Relaxed surfaces of AlCo2Si3 (Pn-3m)

Miller indices refer to the conventional cell with roughly a = 5.4 Å. A slab's termination, or an adsorbate's site, needn't be the most stable one. Unless it was free, the lattice is the bulk crystal's, which may come from another functional.

A (111) slab (6 Al, 12 Co and 18 Si atoms), relaxed in r2SCAN:
36
Lattice="7.6139 0 0 3.8069 6.5938 0 0 0 21.7909" pbc="T T F"
Al 3.807 2.198 7.104
Si 7.614 2.176 7.265
Si 5.692 5.506 7.265
Si 9.536 5.506 7.265
Co 0 0 7.8
Co 3.807 0.002 7.865
Co 1.905 3.296 7.865
Co 5.709 3.296 7.865
Si 1.904 1.099 8.541
Si 5.71 1.099 8.541
Si 3.807 4.395 8.541
Al 7.614 4.396 8.572
Al 0 0 10.128
Si 5.713 3.299 10.176
Si 9.514 3.299 10.176
Si 7.614 6.59 10.176
Co 1.903 1.099 10.895
Co 5.71 1.099 10.895
Co 3.807 4.396 10.895
Co 7.614 4.396 10.895
Si 7.614 2.201 11.615
Si 5.713 5.493 11.615
Si 9.514 5.493 11.615
Al 3.807 2.198 11.662
Si 1.903 1.099 13.249
Si 5.711 1.099 13.249
Si 3.807 4.397 13.249
Al 7.614 4.396 13.219
Co 7.614 2.196 13.926
Co 5.709 5.496 13.926
Co 9.519 5.496 13.926
Co 3.807 2.198 13.991
Si 3.807 0.022 14.526
Si 1.922 3.286 14.526
Si 5.692 3.286 14.526
Al 0 0 14.687

A (111) slab with H2O added as an adsorbate (6 Al, 12 Co, 2 H, 1 O and 18 Si atoms), relaxed in r2SCAN with the first 20 atoms held:
39
Lattice="7.6139 0 0 3.8069 6.5938 0 0 0 21.7909" pbc="T T F"
Al 3.807 2.198 5.854
Si 7.614 2.176 6.015
Si 5.692 5.506 6.015
Si 9.536 5.506 6.015
Co 0 0 6.55
Co 3.807 0.002 6.615
Co 1.905 3.296 6.615
Co 5.709 3.296 6.615
Si 1.904 1.099 7.291
Si 5.71 1.099 7.291
Si 3.807 4.395 7.291
Al 7.614 4.396 7.322
Al 0 0 8.878
Si 5.713 3.299 8.926
Si 9.514 3.299 8.926
Si 7.614 6.59 8.926
Co 1.903 1.099 9.645
Co 5.71 1.099 9.645
Co 3.807 4.396 9.645
Co 7.614 4.396 9.645
Si 7.614 2.204 10.344
Si 5.716 5.49 10.341
Si 9.512 5.49 10.342
Al 3.807 2.2 10.435
Si 1.91 1.105 12.02
Si 5.704 1.105 12.021
Si 3.807 4.403 12.005
Al 7.614 4.393 11.954
Co 7.614 2.193 12.649
Co 5.718 5.499 12.647
Co 9.509 5.498 12.647
Co 3.807 2.207 12.783
Si 3.807 0.013 13.276
Si 1.909 3.299 13.271
Si 5.705 3.299 13.27
Al 7.615 0.006 13.455
H 4.572 5.485 15.441
H 10.63 5.487 15.423
O 3.796 6.07 15.363

A (111) slab with NH3 added as an adsorbate (6 Al, 12 Co, 3 H, 1 N and 18 Si atoms), relaxed in r2SCAN with the first 20 atoms held:
40
Lattice="7.6139 0 0 3.8069 6.5938 0 0 0 21.7909" pbc="T T F"
Al 3.807 2.198 5.854
Si 7.614 2.176 6.015
Si 5.692 5.506 6.015
Si 9.536 5.506 6.015
Co 0 0 6.55
Co 3.807 0.002 6.615
Co 1.905 3.296 6.615
Co 5.709 3.296 6.615
Si 1.904 1.099 7.291
Si 5.71 1.099 7.291
Si 3.807 4.395 7.291
Al 7.614 4.396 7.322
Al 0 0 8.878
Si 5.713 3.299 8.926
Si 9.514 3.299 8.926
Si 7.614 6.59 8.926
Co 1.903 1.099 9.645
Co 5.71 1.099 9.645
Co 3.807 4.396 9.645
Co 7.614 4.396 9.645
Si 7.614 2.206 10.339
Si 5.717 5.491 10.339
Si 9.511 5.491 10.34
Al 3.807 2.198 10.447
Si 1.91 1.102 12.018
Si 5.706 1.102 12.019
Si 3.808 4.39 12.019
Al 7.615 4.397 11.951
Co 7.615 2.203 12.64
Co 5.715 5.493 12.64
Co 9.515 5.493 12.641
Co 3.808 2.199 12.805
Si 3.808 0.003 13.273
Si 1.907 3.296 13.273
Si 5.709 3.296 13.274
Al 0.001 0.001 13.439
N 0.007 0.004 15.456
H 0.834 0.482 15.804
H 6.794 0.482 15.806
H 3.814 5.643 15.806

A (111) slab with NH3 added as an adsorbate (6 Al, 12 Co, 3 H, 1 N and 18 Si atoms), relaxed in r2SCAN with the first 20 atoms held:
40
Lattice="7.6139 0 0 3.8069 6.5938 0 0 0 21.7909" pbc="T T F"
Al 3.807 2.198 5.854
Si 7.614 2.176 6.015
Si 5.692 5.506 6.015
Si 9.536 5.506 6.015
Co 0 0 6.55
Co 3.807 0.002 6.615
Co 1.905 3.296 6.615
Co 5.709 3.296 6.615
Si 1.904 1.099 7.291
Si 5.71 1.099 7.291
Si 3.807 4.395 7.291
Al 7.614 4.396 7.322
Al 0 0 8.878
Si 5.713 3.299 8.926
Si 9.514 3.299 8.926
Si 7.614 6.59 8.926
Co 1.903 1.099 9.645
Co 5.71 1.099 9.645
Co 3.807 4.396 9.645
Co 7.614 4.396 9.645
Si 5.717 5.489 10.339
Si 9.511 5.489 10.34
Al 3.807 2.2 10.393
Si 7.614 2.204 10.379
Si 1.9 1.127 12.022
Si 5.714 1.127 12.022
Si 3.807 4.408 11.97
Al 7.614 4.402 11.979
Co 5.702 5.514 12.639
Co 9.525 5.515 12.639
Co 3.807 2.22 12.706
Co 7.614 2.213 12.723
Si 3.807 0.037 13.264
Si 1.946 3.321 13.278
Si 5.667 3.321 13.277
Al 3.807 6.578 13.429
N 3.804 0.057 15.228
H 2.973 0.545 15.555
H 4.634 0.546 15.558
H 7.61 5.697 15.582
